Relaxed structures: P42/mnm MnF2(110) on P42/mnm FeF2(110)

1 cell of MnF2(110) on 1 of FeF2(110), with [001] along [001]; the film is strained by +1.2% and −4.5% in the plane and +1.8% along its normal. The learned potential PET-MAD placed the film on the substrate, for up to three pairs of terminations. DFT then relaxed up to 6 Å on each side of the interface, with the rest of the substrate held and the rest of the film rigid, and the same atoms of each slab alone.

The interface (52 F, 14 Fe and 12 Mn atoms), relaxed in r2SCAN+rVV10:
78
Lattice="3.3305 0 0 0 6.5312 0 0 0 56" pbc="T T F"
F 0.017 3.262 6.614
F 1.673 1.203 7.727
Fe 1.68 3.268 7.67
F 1.675 5.334 7.719
Fe 0.009 0.003 7.925
F 3.328 3.274 9.107
F 0.003 6.526 9.861
Fe 1.667 0 11.142
F 1.664 1.973 11.099
Fe 3.329 3.266 11.056
F 1.664 4.559 11.098
F 0 0 12.37
F 0 3.266 13.04
Fe 0 0 14.338
F 1.665 1.298 14.338
Fe 1.665 3.266 14.338
F 1.665 5.233 14.338
F 0 3.266 15.636
F 0 0 16.305
Fe 1.665 0 17.603
F 1.665 1.968 17.603
Fe 0 3.266 17.603
F 1.665 4.564 17.603
F 0 0 18.901
F 0 3.266 19.571
Fe 0 0 20.869
F 1.665 1.298 20.869
Fe 1.665 3.266 20.869
F 1.665 5.233 20.869
F 0 3.266 22.167
F 0 0 22.836
F 1.663 1.963 24.124
Fe 3.329 3.262 24.13
F 1.663 4.561 24.124
Fe 1.665 6.528 24.127
F 3.329 6.525 25.418
F 3.327 3.258 26.088
F 1.662 1.279 27.397
Fe 1.662 3.255 27.388
F 1.662 5.23 27.396
Fe 3.328 6.52 27.381
F 3.327 3.255 28.656
F 3.329 6.515 29.361
F 1.663 1.98 30.731
Mn 3.328 3.249 30.715
F 1.663 4.519 30.733
Mn 1.663 6.515 30.726
F 3.328 6.514 32.056
F 3.326 3.249 32.791
F 1.66 1.246 34.133
Mn 1.661 3.249 34.131
F 1.66 5.252 34.131
Mn 3.325 6.514 34.147
F 3.326 3.249 35.475
F 3.326 6.514 36.226
F 1.661 1.968 37.591
Mn 3.326 3.249 37.591
F 1.661 4.529 37.591
Mn 1.661 6.514 37.591
F 3.326 6.514 38.956
F 3.326 3.249 39.706
F 1.661 1.263 41.071
Mn 1.661 3.249 41.071
F 1.661 5.234 41.071
Mn 3.326 6.514 41.071
F 3.326 3.249 42.436
F 3.326 6.514 43.187
F 1.661 1.968 44.551
Mn 3.326 3.249 44.551
F 1.661 4.529 44.551
Mn 1.661 6.514 44.551
F 3.326 6.514 45.916
F 3.326 3.249 46.667
F 1.661 1.263 48.032
Mn 1.661 3.249 48.032
F 1.661 5.234 48.032
Mn 3.326 6.514 48.032
F 3.326 3.249 49.396

The slab of P42/mnm FeF2(110) alone (28 F and 14 Fe atoms), relaxed in r2SCAN+rVV10:
42
Lattice="3.3305 0 0 0 6.5312 0 0 0 35.84" pbc="T T F"
F 0.017 3.262 6.931
F 1.673 1.203 8.045
Fe 1.68 3.268 7.987
F 1.675 5.334 8.037
Fe 0.009 0.003 8.242
F 3.328 3.274 9.425
F 0.003 6.526 10.179
F 1.664 1.973 11.416
Fe 3.329 3.266 11.373
F 1.664 4.559 11.415
Fe 1.667 0 11.459
F 0 0 12.688
F 0 3.266 13.357
Fe 0 0 14.655
F 1.665 1.298 14.655
Fe 1.665 3.266 14.655
F 1.665 5.233 14.655
F 0 3.266 15.953
F 0 0 16.623
Fe 1.665 0 17.921
F 1.665 1.968 17.921
Fe 0 3.266 17.921
F 1.665 4.564 17.921
F 0 0 19.219
F 0 3.266 19.888
Fe 0 0 21.186
F 1.665 1.298 21.186
Fe 1.665 3.266 21.186
F 1.665 5.233 21.186
F 0 3.266 22.484
F 0 0 23.154
Fe 1.665 0 24.401
F 1.663 1.964 24.431
F 1.663 4.568 24.428
Fe 3.329 3.265 24.466
F 0 6.529 25.686
F 3.33 3.266 26.416
Fe 0.004 6.53 27.613
F 1.669 1.197 27.826
F 1.669 5.332 27.834
Fe 1.668 3.264 27.869
F 0.004 3.261 28.927

The strained slab of P42/mnm MnF2(110) alone (24 F and 12 Mn atoms), relaxed in r2SCAN+rVV10:
36
Lattice="3.3305 0 0 0 6.5312 0 0 0 33.6" pbc="T T F"
F 3.328 6.513 6.851
Mn 1.662 6.514 8.007
F 1.661 2.038 8.075
F 1.661 4.458 8.077
Mn 3.327 3.248 8.244
F 3.327 6.515 9.5
F 3.327 3.248 10.264
F 1.661 1.254 11.607
Mn 1.661 3.249 11.639
F 1.661 5.243 11.607
Mn 3.326 6.514 11.563
F 3.327 3.249 12.944
F 3.327 6.514 13.695
F 1.661 1.968 15.06
Mn 3.327 3.249 15.06
F 1.661 4.529 15.06
Mn 1.661 6.514 15.06
F 3.327 6.514 16.425
F 3.327 3.249 17.175
F 1.661 1.263 18.54
Mn 1.661 3.249 18.54
F 1.661 5.234 18.54
Mn 3.327 6.514 18.54
F 3.327 3.249 19.905
F 3.327 6.514 20.656
F 1.661 1.968 22.02
Mn 3.327 3.249 22.02
F 1.661 4.529 22.02
Mn 1.661 6.514 22.02
F 3.327 6.514 23.385
F 3.327 3.249 24.136
F 1.661 1.263 25.501
Mn 1.661 3.249 25.501
F 1.661 5.234 25.501
Mn 3.327 6.514 25.501
F 3.327 3.249 26.865
